Relaxed surfaces of Co2FeGe (Fm-3m)

Miller indices refer to the conventional cell with roughly a = 5.7 Å. A slab's termination, or an adsorbate's site, needn't be the most stable one. Unless it was free, the lattice is the bulk crystal's, which may come from another functional.

A (110) slab with F added as an adsorbate (Co20FFe10Ge10, net moment 59.3 μB), relaxed in r2SCAN with the first 24 atoms held:
41
Lattice="4.0327 5.7032 0 -4.0327 5.7032 0 0 0 22.2055" pbc="T T F"
Ge 0 2.852 5.708
Ge 0 8.555 5.708
Fe 0 0 5.869
Co -2.016 4.255 5.906
Co 2.016 4.255 5.906
Fe 0 5.703 5.869
Co -2.016 7.151 5.906
Co 2.016 7.151 5.906
Co 0 1.429 7.847
Fe -2.016 2.852 7.847
Fe 2.016 2.852 7.847
Co 0 4.274 7.847
Ge -2.016 5.703 7.829
Ge 2.016 5.703 7.829
Co 0 7.132 7.847
Co 0 9.977 7.847
Fe 0 0 9.853
Ge 0 2.852 9.853
Co -2.016 4.291 9.853
Co 2.016 4.291 9.853
Fe 0 5.703 9.853
Co -2.016 7.115 9.853
Co 2.016 7.115 9.853
Ge 0 8.555 9.853
Co -0.002 1.426 11.876
Fe -2.017 2.861 11.857
Co -0.005 4.271 11.858
Ge -2.02 5.703 11.86
Ge 2.023 5.703 11.871
Co -0.005 7.136 11.858
Fe -2.017 8.545 11.857
Co -0.002 9.981 11.876
Co 2.021 4.235 13.798
Co -1.992 4.286 13.817
Fe 0.048 5.703 13.818
Co -1.992 7.12 13.817
Co 2.021 7.171 13.798
Fe 3.958 5.703 13.891
Ge 0 2.881 13.984
Ge 0 8.526 13.984
F -2.719 5.703 15.289
